Relaxed structures from a DFT study of one Zn atom on free-standing pristine monolayer 1T-TiS2

They can include metastable forms and reference structures, such as a clean host or a free molecule. Learned potentials proposed many of the starting structures, and made any amorphous part.

A slab (S32Ti16Zn, net moment 1 μB), relaxed in r2SCAN+rVV10:
49
Lattice="13.645 0 0 -6.8225 11.8169 0 0 0 17" pbc="T T F"
S 4.299 2.472 6.626
S 11.051 2.475 6.622
S -0.858 5.412 6.616
S 2.565 5.412 6.617
S 5.98 5.38 6.626
S 9.375 5.381 6.625
S 7.679 8.312 6.57
S -2.568 8.375 6.649
S 0.853 8.377 6.615
S -4.212 11.35 6.569
S -0.826 11.347 6.623
S 2.53 11.35 6.619
S 5.92 11.354 6.566
S 0.855 2.447 6.651
S 7.676 2.461 6.651
S 4.278 8.375 6.65
Ti 7.669 10.341 7.684
Ti 2.637 1.542 8.009
Ti 12.707 1.547 8.002
Ti 0.849 4.45 8.012
Ti 5.953 7.281 8.01
Ti 9.395 7.285 8.013
Ti -0.846 7.383 8.011
Ti 2.546 7.384 8.01
Ti -2.468 10.38 8.01
Ti 4.16 10.384 8
Ti 5.998 1.494 8.09
Ti 9.347 1.496 8.086
Ti -2.558 4.437 8.054
Ti 4.255 4.434 8.055
Ti 7.675 4.399 8.09
Ti 0.846 10.334 8.052
S 0.849 0.522 9.419
S 11.086 0.491 9.446
S -0.858 3.451 9.447
S 2.556 3.453 9.448
S 0.849 6.403 9.437
S 4.257 6.401 9.448
S -4.241 9.343 9.419
S 5.942 9.345 9.416
S -0.852 9.356 9.449
S 2.551 9.358 9.444
S 4.256 0.491 9.453
S 7.671 0.488 9.49
S 5.96 3.452 9.488
S 9.382 3.451 9.491
S -2.559 6.4 9.451
S 7.671 6.406 9.454
Zn 7.672 10.341 10.434

A slab (S32Ti16Zn, net moment 1 μB), relaxed in r2SCAN+rVV10:
49
Lattice="13.645 0 0 -6.8225 11.8169 0 0 0 17" pbc="T T F"
S 7.675 2.428 6.639
S 5.987 5.383 6.641
S 9.367 5.384 6.634
S -2.564 8.327 6.639
S 0.854 8.331 6.632
S 4.27 8.327 6.638
S 7.678 8.311 6.641
S -0.852 11.284 6.631
S 2.558 11.282 6.632
S 0.856 2.42 6.7
S 4.274 2.438 6.653
S 11.075 2.441 6.656
S -0.875 5.376 6.656
S 2.58 5.372 6.654
S -4.273 11.268 6.653
S 5.984 11.267 6.653
Ti 2.629 1.396 7.985
Ti 5.991 1.429 8.047
Ti 9.352 1.427 8.045
Ti 12.714 1.398 7.976
Ti 4.362 4.447 8.049
Ti 0.848 4.478 7.976
Ti -0.858 7.375 8.045
Ti 2.559 7.374 8.046
Ti 7.676 10.186 8.048
Ti -2.541 10.286 8.047
Ti 0.848 10.302 8.028
Ti 4.239 10.285 8.046
Ti 7.674 4.39 8.091
Ti 10.98 4.453 8.051
Ti 5.964 7.348 8.089
Ti 9.382 7.347 8.091
S 0.85 0.378 9.525
S 7.671 0.448 9.465
S 4.265 0.451 9.459
S 11.079 0.452 9.455
S -0.919 3.444 9.527
S 2.621 3.446 9.526
S 5.976 3.406 9.479
S 9.365 3.404 9.474
S -2.565 6.375 9.474
S 0.849 6.367 9.455
S 4.264 6.373 9.472
S 7.669 6.364 9.491
S -4.261 9.309 9.478
S -0.851 9.321 9.465
S 2.548 9.321 9.465
S 5.959 9.308 9.472
Zn 0.852 2.422 10.369

A slab (S32Ti16Zn, net moment 1 μB), relaxed in r2SCAN+rVV10:
49
Lattice="13.645 0 0 -6.8225 11.8169 0 0 0 17" pbc="T T F"
S 0.906 2.487 6.567
S 4.292 2.483 6.624
S 7.647 2.486 6.624
S 11.037 2.491 6.571
S 2.594 5.426 6.623
S 9.345 5.428 6.625
S 4.273 8.334 6.624
S 7.67 8.336 6.627
S -2.565 8.366 6.618
S 0.858 8.367 6.617
S -4.273 11.329 6.65
S -0.853 11.331 6.617
S 5.974 11.265 6.57
S -0.852 5.401 6.651
S 5.972 5.416 6.652
S 2.572 11.331 6.652
Ti -0.852 1.479 7.684
Ti 2.652 1.516 8.012
Ti 9.279 1.518 8.005
Ti 0.934 4.5 8.007
Ti 10.997 4.498 8.005
Ti -0.858 7.4 8.012
Ti 4.248 10.237 8.008
Ti 7.687 10.239 8.014
Ti -2.553 10.338 8.012
Ti 0.837 10.335 8.012
Ti 5.966 1.474 8.056
Ti 4.291 4.446 8.087
Ti 7.641 4.452 8.089
Ti -4.262 7.394 8.058
Ti 2.552 7.391 8.053
Ti 5.968 7.351 8.091
S 0.874 0.481 9.42
S 7.668 0.494 9.448
S 11.058 0.477 9.419
S 9.381 3.446 9.449
S -0.854 3.476 9.417
S -2.564 6.406 9.449
S 0.851 6.406 9.446
S -0.857 9.357 9.438
S 2.551 9.353 9.447
S 4.263 0.493 9.452
S 2.552 3.447 9.451
S 5.964 3.443 9.492
S 4.253 6.406 9.487
S 7.675 6.406 9.493
S -4.266 9.355 9.453
S 5.965 9.361 9.454
Zn 12.786 1.48 10.433

A slab (S32Ti16Zn, net moment 1 μB), relaxed in r2SCAN+rVV10:
49
Lattice="13.645 0 0 -6.8225 11.8169 0 0 0 17" pbc="T T F"
S 4.293 2.476 6.64
S 7.674 2.477 6.631
S -0.837 5.424 6.632
S 2.577 5.421 6.637
S 5.985 5.407 6.639
S 9.39 5.421 6.637
S -2.544 8.378 6.631
S 0.865 8.377 6.631
S -0.84 11.338 6.639
S 0.885 2.465 6.653
S 11.079 2.472 6.655
S 4.291 8.361 6.653
S 7.679 8.361 6.651
S -4.239 11.346 6.652
S 2.561 11.349 6.654
S 5.986 11.331 6.702
Ti 2.669 1.542 8.046
Ti 9.289 1.549 8.045
Ti -0.844 1.569 7.978
Ti -2.55 4.467 8.046
Ti 0.864 4.468 8.047
Ti 5.984 7.281 8.049
Ti -4.231 7.375 8.044
Ti -0.844 7.396 8.028
Ti 2.549 7.377 8.045
Ti -5.885 10.303 7.984
Ti -2.528 10.34 8.048
Ti 0.835 10.336 8.044
Ti 4.196 10.309 7.976
Ti 5.983 1.481 8.091
Ti 4.271 4.441 8.087
Ti 7.688 4.441 8.088
S 0.926 0.54 9.527
S 4.283 0.501 9.478
S 7.673 0.499 9.471
S 11.03 0.539 9.528
S -0.843 3.463 9.457
S 2.573 3.467 9.471
S 5.977 3.459 9.488
S 9.387 3.469 9.472
S -2.544 6.415 9.465
S 0.856 6.415 9.465
S 4.264 6.4 9.472
S 7.692 6.401 9.477
S 5.982 9.289 9.527
S -4.25 9.361 9.457
S -0.842 9.357 9.465
S 2.564 9.362 9.455
Zn 5.978 11.333 10.369
